Relaxed surfaces of Pd13Ga2 (C2/m)

Miller indices refer to the conventional cell with roughly a = 9.1 Å, b = 8.3 Å, c = 6.7 Å, beta = 119.5°. A slab's termination, or an adsorbate's site, needn't be the most stable one. Unless it was free, the lattice is the bulk crystal's, which may come from another functional.

A (20-3) slab (8 Ga and 52 Pd atoms), relaxed in r2SCAN:
60
Lattice="8.2739 0 0 -4.137 11.8754 0 0 0 21.0721" pbc="T T F"
Pd 0.001 3.133 7.148
Pd 2.784 3.195 7.138
Pd 5.492 3.192 7.138
Pd -1.393 5.537 7.149
Pd 1.395 5.54 7.149
Pd 2.788 7.904 7.126
Pd 5.48 7.896 7.125
Pd 1.351 0.771 7.171
Pd 4.139 0.781 7.201
Pd 6.927 0.768 7.172
Pd -0.003 7.87 7.195
Pd -1.43 10.266 7.172
Pd 1.42 10.265 7.176
Ga 4.141 5.505 7.32
Ga 4.136 10.266 7.3
Ga 0 1.594 9.35
Pd 2.748 1.566 9.446
Pd 5.527 1.563 9.445
Pd -1.349 3.938 9.382
Pd 1.352 3.94 9.383
Pd 4.14 3.911 9.44
Ga 0.001 6.295 9.352
Pd 2.746 6.307 9.4
Pd 5.533 6.307 9.403
Pd -1.36 8.666 9.429
Pd 1.35 8.661 9.434
Pd 4.135 8.711 9.397
Pd -2.774 11.103 9.411
Pd 2.77 11.1 9.411
Pd -0.002 11.02 9.464
Pd 1.389 2.343 11.626
Pd 6.884 2.345 11.627
Pd 0.002 4.763 11.608
Pd -1.35 7.123 11.638
Pd 1.36 7.117 11.643
Pd 4.134 11.873 11.632
Ga 4.137 2.315 11.722
Pd 2.774 4.681 11.661
Pd 5.504 4.684 11.661
Pd 4.139 7.073 11.675
Pd -2.746 9.477 11.672
Ga -0.001 9.488 11.72
Pd 2.741 9.477 11.67
Pd -1.352 11.844 11.689
Pd 1.349 11.846 11.69
Ga 4.138 5.518 13.772
Ga 4.133 10.279 13.752
Pd 1.353 0.713 13.935
Pd 6.919 0.716 13.934
Pd 4.136 0.775 13.924
Pd -0.002 3.127 13.871
Pd 2.786 3.137 13.901
Pd 5.484 3.141 13.9
Pd -1.42 5.519 13.896
Pd 1.43 5.518 13.9
Pd 0.003 7.914 13.877
Pd 2.794 7.888 13.947
Pd 5.486 7.879 13.946
Pd -1.395 10.244 13.923
Pd 1.393 10.247 13.923

A (20-3) slab with H added as an adsorbate (8 Ga, 1 H and 52 Pd atoms), relaxed in r2SCAN with the first 30 atoms held:
61
Lattice="8.2739 0 0 -4.137 11.8754 0 0 0 21.0721" pbc="T T F"
Pd 1.351 0.771 5.921
Pd 6.927 0.768 5.922
Pd 0.001 3.133 5.898
Pd 2.784 3.195 5.888
Pd 5.492 3.192 5.888
Pd -1.393 5.537 5.899
Pd 1.395 5.54 5.899
Pd -0.003 7.87 5.945
Pd 2.788 7.904 5.876
Pd 5.48 7.896 5.875
Pd -1.43 10.266 5.922
Pd 1.42 10.265 5.926
Pd 4.139 0.781 5.951
Ga 4.141 5.505 6.07
Ga 4.136 10.266 6.05
Ga 0 1.594 8.1
Pd -1.349 3.938 8.132
Pd 1.352 3.94 8.133
Ga 0.001 6.295 8.102
Pd 4.135 8.711 8.147
Pd 2.748 1.566 8.196
Pd 5.527 1.563 8.195
Pd 4.14 3.911 8.19
Pd 2.746 6.307 8.15
Pd 5.533 6.307 8.153
Pd -1.36 8.666 8.179
Pd 1.35 8.661 8.184
Pd -0.002 11.02 8.214
Pd -2.774 11.103 8.161
Pd 2.77 11.1 8.161
Pd 1.388 2.331 10.386
Pd 6.887 2.333 10.386
Pd -0.001 4.746 10.37
Pd 2.771 4.674 10.406
Pd 5.502 4.675 10.409
Pd -1.352 7.11 10.389
Pd 1.356 7.106 10.39
Pd 4.139 7.063 10.422
Pd -2.744 9.469 10.413
Pd 2.743 9.468 10.417
Pd -1.354 11.838 10.441
Pd 1.35 11.84 10.44
Pd 4.134 11.859 10.391
Ga 4.136 2.308 10.467
Ga -0.001 9.473 10.464
Ga 4.133 5.507 12.523
Ga 4.14 10.24 12.505
Pd 2.8 3.137 12.645
Pd 5.479 3.133 12.649
Pd -1.44 5.516 12.649
Pd 1.429 5.51 12.649
Pd 0 7.882 12.629
Pd 1.367 0.675 12.704
Pd 6.893 0.678 12.707
Pd 4.134 0.763 12.669
Pd -0.002 3.149 12.654
Pd 2.79 7.87 12.696
Pd 5.478 7.878 12.692
Pd -1.381 10.219 12.661
Pd 1.381 10.212 12.661
H -0.001 1.571 13.452

A (20-3) slab with H added as an adsorbate (8 Ga, 1 H and 52 Pd atoms), relaxed in r2SCAN with the first 30 atoms held:
61
Lattice="8.2739 0 0 -4.137 11.8754 0 0 0 21.0721" pbc="T T F"
Pd 1.351 0.771 5.921
Pd 6.927 0.768 5.922
Pd 0.001 3.133 5.898
Pd 2.784 3.195 5.888
Pd 5.492 3.192 5.888
Pd -1.393 5.537 5.899
Pd 1.395 5.54 5.899
Pd -0.003 7.87 5.945
Pd 2.788 7.904 5.876
Pd 5.48 7.896 5.875
Pd -1.43 10.266 5.922
Pd 1.42 10.265 5.926
Pd 4.139 0.781 5.951
Ga 4.141 5.505 6.07
Ga 4.136 10.266 6.05
Ga 0 1.594 8.1
Pd -1.349 3.938 8.132
Pd 1.352 3.94 8.133
Ga 0.001 6.295 8.102
Pd 4.135 8.711 8.147
Pd 2.748 1.566 8.196
Pd 5.527 1.563 8.195
Pd 4.14 3.911 8.19
Pd 2.746 6.307 8.15
Pd 5.533 6.307 8.153
Pd -1.36 8.666 8.179
Pd 1.35 8.661 8.184
Pd -0.002 11.02 8.214
Pd -2.774 11.103 8.161
Pd 2.77 11.1 8.161
Pd 1.388 2.337 10.387
Pd 6.885 2.339 10.389
Pd 2.769 4.666 10.412
Pd 5.502 4.668 10.415
Pd -0.003 4.756 10.359
Pd -1.358 7.113 10.391
Pd 1.357 7.109 10.388
Pd 4.137 7.059 10.423
Pd -2.746 9.472 10.415
Pd 2.742 9.471 10.42
Pd -1.351 11.836 10.441
Pd 1.346 11.839 10.441
Pd 4.133 11.868 10.38
Ga 4.133 2.304 10.511
Ga -0.003 9.483 10.469
Ga 4.134 5.497 12.52
Ga 4.14 10.259 12.506
Pd -0.002 3.118 12.628
Pd -1.43 5.515 12.643
Pd 1.412 5.506 12.64
Pd 0 7.904 12.622
Pd 1.341 0.697 12.677
Pd 4.134 0.741 12.733
Pd 6.917 0.699 12.682
Pd 2.777 3.139 12.712
Pd 5.496 3.133 12.713
Pd 2.784 7.865 12.697
Pd 5.474 7.876 12.693
Pd -1.395 10.232 12.667
Pd 1.393 10.227 12.669
H 4.13 2.295 13.61

A (20-3) slab with H added as an adsorbate (8 Ga, 1 H and 52 Pd atoms), relaxed in r2SCAN with the first 30 atoms held:
61
Lattice="8.2739 0 0 -4.137 11.8754 0 0 0 21.0721" pbc="T T F"
Pd 1.351 0.771 5.921
Pd 6.927 0.768 5.922
Pd 0.001 3.133 5.898
Pd 2.784 3.195 5.888
Pd 5.492 3.192 5.888
Pd -1.393 5.537 5.899
Pd 1.395 5.54 5.899
Pd -0.003 7.87 5.945
Pd 2.788 7.904 5.876
Pd 5.48 7.896 5.875
Pd -1.43 10.266 5.922
Pd 1.42 10.265 5.926
Pd 4.139 0.781 5.951
Ga 4.141 5.505 6.07
Ga 4.136 10.266 6.05
Ga 0 1.594 8.1
Pd -1.349 3.938 8.132
Pd 1.352 3.94 8.133
Ga 0.001 6.295 8.102
Pd 4.135 8.711 8.147
Pd 2.748 1.566 8.196
Pd 5.527 1.563 8.195
Pd 4.14 3.911 8.19
Pd 2.746 6.307 8.15
Pd 5.533 6.307 8.153
Pd -1.36 8.666 8.179
Pd 1.35 8.661 8.184
Pd -0.002 11.02 8.214
Pd -2.774 11.103 8.161
Pd 2.77 11.1 8.161
Pd 1.388 2.332 10.378
Pd 6.888 2.334 10.379
Pd -0.003 4.742 10.377
Pd 2.768 4.678 10.416
Pd 5.502 4.678 10.42
Pd -1.355 7.109 10.392
Pd 1.355 7.106 10.391
Pd 4.138 7.064 10.423
Pd -2.743 9.467 10.414
Pd 2.742 9.467 10.419
Pd -1.354 11.833 10.439
Pd 1.351 11.837 10.439
Pd 4.135 11.863 10.382
Ga 4.135 2.305 10.475
Ga 0 9.479 10.471
Ga 4.13 5.503 12.527
Ga 4.139 10.267 12.504
Pd 2.797 3.125 12.644
Pd 5.485 3.118 12.646
Pd -0.003 7.915 12.629
Pd 1.349 0.691 12.683
Pd 6.913 0.694 12.688
Pd 4.135 0.752 12.675
Pd 0.003 3.072 12.671
Pd -1.442 5.53 12.7
Pd 1.421 5.521 12.693
Pd 2.787 7.865 12.693
Pd 5.477 7.881 12.691
Pd -1.394 10.234 12.673
Pd 1.397 10.227 12.675
H -0.015 4.68 13.405

A (20-3) slab with S added as an adsorbate (8 Ga, 52 Pd and 1 S atoms), relaxed in r2SCAN with the first 30 atoms held:
61
Lattice="8.2739 0 0 -4.137 11.8754 0 0 0 21.0721" pbc="T T F"
Pd 1.351 0.771 5.921
Pd 6.927 0.768 5.922
Pd 0.001 3.133 5.898
Pd 2.784 3.195 5.888
Pd 5.492 3.192 5.888
Pd -1.393 5.537 5.899
Pd 1.395 5.54 5.899
Pd -0.003 7.87 5.945
Pd 2.788 7.904 5.876
Pd 5.48 7.896 5.875
Pd -1.43 10.266 5.922
Pd 1.42 10.265 5.926
Pd 4.139 0.781 5.951
Ga 4.141 5.505 6.07
Ga 4.136 10.266 6.05
Ga 0 1.594 8.1
Pd -1.349 3.938 8.132
Pd 1.352 3.94 8.133
Ga 0.001 6.295 8.102
Pd 4.135 8.711 8.147
Pd 2.748 1.566 8.196
Pd 5.527 1.563 8.195
Pd 4.14 3.911 8.19
Pd 2.746 6.307 8.15
Pd 5.533 6.307 8.153
Pd -1.36 8.666 8.179
Pd 1.35 8.661 8.184
Pd -0.002 11.02 8.214
Pd -2.774 11.103 8.161
Pd 2.77 11.1 8.161
Pd 1.383 2.341 10.385
Pd 6.892 2.342 10.385
Pd -0.002 4.745 10.36
Pd 2.769 4.693 10.423
Pd 5.504 4.691 10.426
Pd -1.357 7.108 10.401
Pd 1.359 7.105 10.403
Pd 4.14 7.08 10.424
Pd -2.74 9.476 10.412
Pd 2.739 9.475 10.414
Pd -1.353 11.845 10.435
Pd 1.353 11.848 10.436
Pd 4.136 11.87 10.383
Ga 4.136 2.312 10.478
Ga -0.001 9.482 10.462
Ga 4.135 5.519 12.514
Ga 4.139 10.269 12.5
Pd -0.002 7.933 12.638
Pd 1.361 0.674 12.692
Pd 6.913 0.672 12.697
Pd 4.137 0.752 12.674
Pd 0.007 3.024 12.677
Pd 2.805 3.123 12.652
Pd 5.48 3.114 12.655
Pd 1.465 5.55 12.721
Pd -1.475 5.551 12.719
Pd 2.793 7.901 12.69
Pd 5.476 7.911 12.69
Pd -1.387 10.239 12.665
Pd 1.388 10.236 12.664
S -0.01 4.664 14.176

A (40-1) slab (8 Ga and 52 Pd atoms), relaxed in r2SCAN:
60
Lattice="8.2739 0 0 -4.137 11.9196 0 0 0 21.0672" pbc="T T F"
Pd 2.778 3.134 7.141
Pd 5.493 3.135 7.141
Pd -1.374 10.377 7.139
Pd 1.371 10.38 7.14
Pd 1.376 0.783 7.16
Pd 6.897 0.786 7.162
Pd -0.002 3.192 7.208
Pd -1.367 5.558 7.168
Pd 1.362 5.559 7.168
Pd 4.133 5.602 7.231
Pd -0.001 7.982 7.153
Pd 2.792 7.999 7.172
Pd 5.48 7.994 7.172
Ga 4.135 0.815 7.325
Ga 4.135 10.396 7.312
Ga -0.002 4.797 9.326
Pd 1.35 2.392 9.449
Pd 4.136 2.389 9.401
Pd 6.922 2.396 9.449
Pd 2.733 4.781 9.414
Pd 5.536 4.785 9.415
Pd -1.389 7.149 9.396
Pd 1.39 7.148 9.395
Ga 4.137 7.152 9.399
Pd -2.778 9.528 9.385
Pd 2.775 9.531 9.386
Pd -0.001 9.552 9.446
Pd -1.367 11.912 9.431
Pd 1.364 11.915 9.433
Pd -0.001 0.023 9.454
Pd -1.35 3.981 11.618
Pd 1.352 3.977 11.618
Pd 0.001 6.35 11.614
Pd 2.773 6.378 11.634
Pd 5.504 6.38 11.636
Pd 4.138 8.74 11.621
Ga 0.002 1.575 11.741
Pd 2.738 1.588 11.652
Pd 5.541 1.592 11.653
Pd 4.137 3.984 11.666
Pd -1.359 8.765 11.682
Pd 1.362 8.762 11.681
Pd -2.748 11.144 11.671
Ga 0 11.14 11.668
Pd 2.747 11.144 11.672
Ga 4.139 5.558 13.742
Pd 4.141 0.771 13.837
Ga 0.002 7.896 13.755
Pd 1.367 0.815 13.899
Pd 6.912 0.814 13.899
Pd 0.002 3.181 13.859
Pd 2.781 3.238 13.926
Pd 5.496 3.239 13.927
Pd -1.376 5.59 13.907
Pd 1.377 5.587 13.905
Pd 2.766 7.912 13.927
Pd 5.511 7.916 13.928
Pd -1.343 10.299 13.895
Pd 1.345 10.294 13.895
Pd 4.138 10.311 13.914

A (40-1) slab with H added as an adsorbate (8 Ga, 1 H and 52 Pd atoms), relaxed in r2SCAN with the first 30 atoms held:
61
Lattice="8.2739 0 0 -4.137 11.9196 0 0 0 21.0672" pbc="T T F"
Pd 1.376 0.783 5.91
Pd 6.897 0.786 5.912
Pd 2.778 3.134 5.891
Pd 5.493 3.135 5.891
Pd -1.367 5.558 5.918
Pd 1.362 5.559 5.918
Pd -0.001 7.982 5.903
Pd 2.792 7.999 5.922
Pd 5.48 7.994 5.922
Pd -1.374 10.377 5.889
Pd 1.371 10.38 5.89
Pd -0.002 3.192 5.958
Pd 4.133 5.602 5.981
Ga 4.135 0.815 6.075
Ga 4.135 10.396 6.062
Ga -0.002 4.797 8.076
Pd -1.389 7.149 8.146
Pd 1.39 7.148 8.145
Ga 4.137 7.152 8.149
Pd -2.778 9.528 8.135
Pd 2.775 9.531 8.136
Pd -0.001 0.023 8.204
Pd 1.35 2.392 8.199
Pd 4.136 2.389 8.151
Pd 6.922 2.396 8.199
Pd 2.733 4.781 8.164
Pd 5.536 4.785 8.165
Pd -0.001 9.552 8.196
Pd -1.367 11.912 8.181
Pd 1.364 11.915 8.183
Pd 2.731 1.596 10.406
Pd 5.538 1.598 10.408
Pd -1.35 3.985 10.368
Pd 1.352 3.985 10.367
Pd 4.137 3.988 10.414
Pd 0.002 6.357 10.364
Pd 2.773 6.388 10.382
Pd 5.501 6.386 10.382
Pd -1.361 8.768 10.43
Pd 1.362 8.771 10.432
Pd 4.137 8.763 10.381
Ga 0.002 11.148 10.415
Pd -2.748 11.152 10.435
Pd 2.749 11.156 10.438
Ga -0.002 1.594 10.501
Ga 4.138 5.565 12.491
Ga 0.002 7.905 12.507
Pd 4.136 0.768 12.581
Pd 0.005 3.205 12.62
Pd 1.386 0.832 12.685
Pd 6.885 0.837 12.686
Pd 2.784 3.248 12.675
Pd 5.498 3.256 12.677
Pd -1.365 5.599 12.652
Pd 1.383 5.596 12.656
Pd 2.767 7.913 12.679
Pd 5.509 7.907 12.678
Pd -1.337 10.286 12.651
Pd 1.339 10.288 12.656
Pd 4.137 10.288 12.698
H 4.135 11.9 13.463

A (40-1) slab with H added as an adsorbate (8 Ga, 1 H and 52 Pd atoms), relaxed in r2SCAN with the first 30 atoms held:
61
Lattice="8.2739 0 0 -4.137 11.9196 0 0 0 21.0672" pbc="T T F"
Pd 1.376 0.783 5.91
Pd 6.897 0.786 5.912
Pd 2.778 3.134 5.891
Pd 5.493 3.135 5.891
Pd -1.367 5.558 5.918
Pd 1.362 5.559 5.918
Pd -0.001 7.982 5.903
Pd 2.792 7.999 5.922
Pd 5.48 7.994 5.922
Pd -1.374 10.377 5.889
Pd 1.371 10.38 5.89
Pd -0.002 3.192 5.958
Pd 4.133 5.602 5.981
Ga 4.135 0.815 6.075
Ga 4.135 10.396 6.062
Ga -0.002 4.797 8.076
Pd -1.389 7.149 8.146
Pd 1.39 7.148 8.145
Ga 4.137 7.152 8.149
Pd -2.778 9.528 8.135
Pd 2.775 9.531 8.136
Pd -0.001 0.023 8.204
Pd 1.35 2.392 8.199
Pd 4.136 2.389 8.151
Pd 6.922 2.396 8.199
Pd 2.733 4.781 8.164
Pd 5.536 4.785 8.165
Pd -0.001 9.552 8.196
Pd -1.367 11.912 8.181
Pd 1.364 11.915 8.183
Pd 2.732 1.592 10.398
Pd 5.541 1.6 10.397
Pd -1.35 3.986 10.364
Pd 1.354 3.987 10.362
Pd 4.135 3.988 10.412
Pd 0.003 6.358 10.365
Pd 2.77 6.386 10.389
Pd 5.501 6.383 10.387
Pd -1.364 8.764 10.421
Pd 4.134 8.753 10.381
Pd -2.756 11.145 10.418
Pd 2.738 11.149 10.439
Ga -0.003 11.15 10.408
Ga -0.003 1.584 10.487
Pd 1.355 8.782 10.453
Ga 4.15 5.547 12.49
Ga -0.014 7.895 12.503
Pd 1.375 0.823 12.641
Pd 4.147 0.777 12.573
Pd 6.913 0.839 12.648
Pd 0.011 3.189 12.603
Pd -1.334 10.311 12.622
Pd 2.787 3.241 12.673
Pd 5.5 3.25 12.672
Pd -1.359 5.59 12.652
Pd 1.387 5.58 12.651
Pd -2.741 7.915 12.678
Pd 2.771 7.888 12.7
Pd 1.337 10.302 12.719
Pd 4.169 10.349 12.689
H 2.832 9.52 13.459

A (40-1) slab with H added as an adsorbate (8 Ga, 1 H and 52 Pd atoms), relaxed in r2SCAN with the first 30 atoms held:
61
Lattice="8.2739 0 0 -4.137 11.9196 0 0 0 21.0672" pbc="T T F"
Pd 1.376 0.783 5.91
Pd 6.897 0.786 5.912
Pd 2.778 3.134 5.891
Pd 5.493 3.135 5.891
Pd -1.367 5.558 5.918
Pd 1.362 5.559 5.918
Pd -0.001 7.982 5.903
Pd 2.792 7.999 5.922
Pd 5.48 7.994 5.922
Pd -1.374 10.377 5.889
Pd 1.371 10.38 5.89
Pd -0.002 3.192 5.958
Pd 4.133 5.602 5.981
Ga 4.135 0.815 6.075
Ga 4.135 10.396 6.062
Ga -0.002 4.797 8.076
Pd -1.389 7.149 8.146
Pd 1.39 7.148 8.145
Ga 4.137 7.152 8.149
Pd -2.778 9.528 8.135
Pd 2.775 9.531 8.136
Pd -0.001 0.023 8.204
Pd 1.35 2.392 8.199
Pd 4.136 2.389 8.151
Pd 6.922 2.396 8.199
Pd 2.733 4.781 8.164
Pd 5.536 4.785 8.165
Pd -0.001 9.552 8.196
Pd -1.367 11.912 8.181
Pd 1.364 11.915 8.183
Pd 2.735 1.593 10.398
Pd 5.537 1.597 10.4
Pd -1.351 3.984 10.366
Pd 1.353 3.984 10.366
Pd 4.137 3.988 10.412
Pd 0.003 6.355 10.361
Pd 2.771 6.386 10.384
Pd 5.502 6.385 10.386
Pd -1.36 8.766 10.435
Pd 1.36 8.771 10.437
Pd 4.137 8.76 10.389
Pd -2.751 11.149 10.422
Ga 0.003 11.148 10.418
Pd 2.752 11.154 10.426
Ga -0.001 1.584 10.487
Ga 4.137 5.561 12.484
Ga 0.004 7.906 12.502
Pd 1.368 0.834 12.641
Pd 4.139 0.794 12.585
Pd 6.908 0.839 12.643
Pd 0.006 3.197 12.609
Pd -1.361 5.602 12.645
Pd 1.382 5.598 12.649
Pd -1.337 10.318 12.636
Pd 1.344 10.318 12.646
Pd 2.784 3.252 12.675
Pd 5.497 3.262 12.676
Pd 2.758 7.916 12.717
Pd 5.518 7.911 12.719
Pd 4.14 10.369 12.719
H 4.136 8.825 13.52

A (40-1) slab with S added as an adsorbate (8 Ga, 52 Pd and 1 S atoms), relaxed in r2SCAN with the first 30 atoms held:
61
Lattice="8.2739 0 0 -4.137 11.9196 0 0 0 21.0672" pbc="T T F"
Pd 1.376 0.783 5.91
Pd 6.897 0.786 5.912
Pd 2.778 3.134 5.891
Pd 5.493 3.135 5.891
Pd -1.367 5.558 5.918
Pd 1.362 5.559 5.918
Pd -0.001 7.982 5.903
Pd 2.792 7.999 5.922
Pd 5.48 7.994 5.922
Pd -1.374 10.377 5.889
Pd 1.371 10.38 5.89
Pd -0.002 3.192 5.958
Pd 4.133 5.602 5.981
Ga 4.135 0.815 6.075
Ga 4.135 10.396 6.062
Ga -0.002 4.797 8.076
Pd -1.389 7.149 8.146
Pd 1.39 7.148 8.145
Ga 4.137 7.152 8.149
Pd -2.778 9.528 8.135
Pd 2.775 9.531 8.136
Pd -0.001 0.023 8.204
Pd 1.35 2.392 8.199
Pd 4.136 2.389 8.151
Pd 6.922 2.396 8.199
Pd 2.733 4.781 8.164
Pd 5.536 4.785 8.165
Pd -0.001 9.552 8.196
Pd -1.367 11.912 8.181
Pd 1.364 11.915 8.183
Pd 2.721 1.609 10.421
Pd 5.549 1.609 10.421
Pd -1.349 3.996 10.365
Pd 1.349 3.995 10.363
Pd 4.137 3.998 10.407
Pd 0.001 6.366 10.362
Pd 2.774 6.394 10.377
Pd 5.499 6.395 10.379
Pd -1.363 8.776 10.431
Pd 1.365 8.777 10.433
Pd 4.137 8.774 10.404
Ga 0.001 11.144 10.409
Pd -2.752 11.164 10.443
Pd 2.751 11.165 10.445
Ga -0.002 1.61 10.461
Ga 4.136 5.569 12.493
Ga 0.001 7.9 12.504
Pd 4.136 0.768 12.561
Pd 0.003 3.191 12.604
Pd -1.361 5.595 12.648
Pd 1.371 5.591 12.649
Pd 1.444 0.845 12.727
Pd 6.829 0.846 12.725
Pd 2.789 3.267 12.667
Pd 5.492 3.27 12.668
Pd 2.768 7.884 12.685
Pd 5.509 7.884 12.686
Pd 4.139 10.247 12.722
Pd -1.328 10.264 12.663
Pd 1.333 10.262 12.67
S 4.134 11.907 14.215

A (40-1) slab with S added as an adsorbate (8 Ga, 52 Pd and 1 S atoms), relaxed in r2SCAN with the first 30 atoms held:
61
Lattice="8.2739 0 0 -4.137 11.9196 0 0 0 21.0672" pbc="T T F"
Pd 1.376 0.783 5.91
Pd 6.897 0.786 5.912
Pd 2.778 3.134 5.891
Pd 5.493 3.135 5.891
Pd -1.367 5.558 5.918
Pd 1.362 5.559 5.918
Pd -0.001 7.982 5.903
Pd 2.792 7.999 5.922
Pd 5.48 7.994 5.922
Pd -1.374 10.377 5.889
Pd 1.371 10.38 5.89
Pd -0.002 3.192 5.958
Pd 4.133 5.602 5.981
Ga 4.135 0.815 6.075
Ga 4.135 10.396 6.062
Ga -0.002 4.797 8.076
Pd -1.389 7.149 8.146
Pd 1.39 7.148 8.145
Ga 4.137 7.152 8.149
Pd -2.778 9.528 8.135
Pd 2.775 9.531 8.136
Pd -0.001 0.023 8.204
Pd 1.35 2.392 8.199
Pd 4.136 2.389 8.151
Pd 6.922 2.396 8.199
Pd 2.733 4.781 8.164
Pd 5.536 4.785 8.165
Pd -0.001 9.552 8.196
Pd -1.367 11.912 8.181
Pd 1.364 11.915 8.183
Ga -0.004 1.59 10.415
Pd 2.729 1.601 10.419
Pd 5.538 1.602 10.421
Pd -1.346 3.978 10.391
Pd 1.344 3.978 10.389
Pd 4.136 3.99 10.407
Pd 0 6.351 10.363
Pd 2.767 6.382 10.383
Pd 5.504 6.382 10.384
Pd -1.36 8.769 10.426
Pd 1.361 8.769 10.428
Pd 4.137 8.753 10.368
Ga 0.001 11.147 10.408
Pd -2.754 11.154 10.449
Pd 2.749 11.155 10.451
Ga 4.136 5.586 12.488
Ga 0.003 7.91 12.507
Pd 4.133 0.762 12.578
Pd 1.414 0.784 12.718
Pd 6.848 0.783 12.721
Pd -0.001 3.261 12.676
Pd 2.792 3.273 12.671
Pd 5.48 3.277 12.675
Pd -1.373 5.633 12.665
Pd 1.382 5.633 12.666
Pd 2.774 7.928 12.673
Pd 5.504 7.925 12.674
Pd -1.34 10.278 12.651
Pd 1.337 10.276 12.657
Pd 4.136 10.29 12.685
S -0.005 1.643 14.231

A (131) slab (8 Ga and 52 Pd atoms), relaxed in r2SCAN:
60
Lattice="7.2742 0 0 2.6591 13.5353 0 0 0 21.0684" pbc="T T F"
Pd 4.139 0.596 7.128
Pd 6.742 1.474 7.147
Pd 2.562 5.168 7.119
Pd 8.36 9.627 7.143
Pd 3.633 10.577 7.144
Pd 6.306 11.452 7.144
Pd 4.166 13.228 7.137
Pd 2.077 2.412 7.206
Pd 4.647 3.296 7.205
Pd 7.274 4.26 7.17
Pd 5.204 6.063 7.189
Pd 3.149 7.837 7.179
Pd 5.768 8.697 7.161
Ga 7.828 6.904 7.31
Ga 8.882 12.338 7.322
Ga 3.637 2.094 9.345
Pd 5.673 0.329 9.379
Pd 6.233 3.013 9.435
Pd 1.575 3.891 9.434
Pd 4.164 4.817 9.409
Pd 6.733 5.744 9.416
Pd 2.107 6.626 9.401
Ga 4.697 7.551 9.391
Pd 7.293 8.41 9.387
Pd 2.645 9.328 9.439
Pd 5.235 10.205 9.397
Pd 7.84 11.131 9.418
Pd 3.147 12.036 9.432
Pd 5.752 12.973 9.409
Pd 1.032 1.243 9.451
Pd 2.592 0.929 11.634
Pd 5.209 1.807 11.634
Pd 3.135 3.577 11.617
Pd 3.68 6.319 11.637
Pd 4.181 9.027 11.629
Pd 0.003 0.003 11.659
Ga 7.805 2.726 11.723
Pd 5.769 4.491 11.689
Pd 1.074 5.382 11.66
Pd 6.261 7.224 11.651
Pd 8.865 8.15 11.671
Pd 6.808 9.945 11.681
Ga 2.129 10.804 11.677
Pd 4.719 11.729 11.668
Pd 7.368 12.611 11.652
Ga 5.219 6.018 13.746
Ga 6.273 11.451 13.758
Pd 4.168 0.56 13.898
Pd 6.794 1.524 13.863
Pd 2.09 2.408 13.862
Pd 4.699 3.346 13.921
Pd 7.303 4.224 13.94
Pd 2.66 5.127 13.932
Pd 7.795 6.903 13.924
Pd 3.193 7.778 13.925
Pd 5.741 8.728 13.925
Pd 8.332 9.658 13.907
Pd 3.678 10.518 13.889
Pd 8.896 12.292 13.88
Pd 4.264 13.187 13.949

A (131) slab with H added as an adsorbate (8 Ga, 1 H and 52 Pd atoms), relaxed in r2SCAN with the first 30 atoms held:
61
Lattice="7.2742 0 0 2.6591 13.5353 0 0 0 21.0684" pbc="T T F"
Pd 4.139 0.596 5.878
Pd 6.742 1.474 5.897
Pd 7.274 4.26 5.92
Pd 2.562 5.168 5.869
Pd 5.204 6.063 5.939
Pd 3.149 7.837 5.929
Pd 5.768 8.697 5.911
Pd 8.36 9.627 5.893
Pd 3.633 10.577 5.894
Pd 6.306 11.452 5.894
Pd 4.166 13.228 5.887
Pd 2.077 2.412 5.956
Pd 4.647 3.296 5.955
Ga 7.828 6.904 6.06
Ga 8.882 12.338 6.072
Pd 5.673 0.329 8.129
Ga 3.637 2.094 8.095
Ga 4.697 7.551 8.141
Pd 7.293 8.41 8.137
Pd 5.235 10.205 8.147
Pd 1.032 1.243 8.201
Pd 6.233 3.013 8.185
Pd 1.575 3.891 8.184
Pd 4.164 4.817 8.159
Pd 6.733 5.744 8.166
Pd 2.107 6.626 8.151
Pd 2.645 9.328 8.189
Pd 7.84 11.131 8.168
Pd 3.147 12.036 8.182
Pd 5.752 12.973 8.159
Pd 2.587 0.925 10.386
Pd 5.198 1.802 10.379
Pd 3.133 3.577 10.368
Pd 5.773 4.48 10.445
Pd 1.07 5.377 10.432
Pd 3.684 6.312 10.395
Pd 6.262 7.223 10.403
Pd 8.867 8.14 10.428
Pd 4.183 9.023 10.378
Pd 6.814 9.94 10.425
Ga 2.123 10.805 10.416
Pd 4.718 11.724 10.419
Pd 7.36 12.609 10.403
Pd 9.93 13.532 10.408
Ga 7.801 2.722 10.461
Ga 5.24 6.023 12.498
Ga 6.273 11.45 12.509
Pd 6.79 1.53 12.605
Pd 2.077 2.401 12.61
Pd 3.658 10.527 12.636
Pd 8.884 12.304 12.638
Pd 4.164 0.561 12.65
Pd 4.692 3.334 12.668
Pd 2.675 5.112 12.717
Pd 7.768 6.938 12.719
Pd 3.206 7.786 12.671
Pd 5.739 8.768 12.674
Pd 8.339 9.667 12.654
Pd 4.257 13.187 12.701
Pd 7.277 4.226 12.76
H 1.131 5.469 13.518
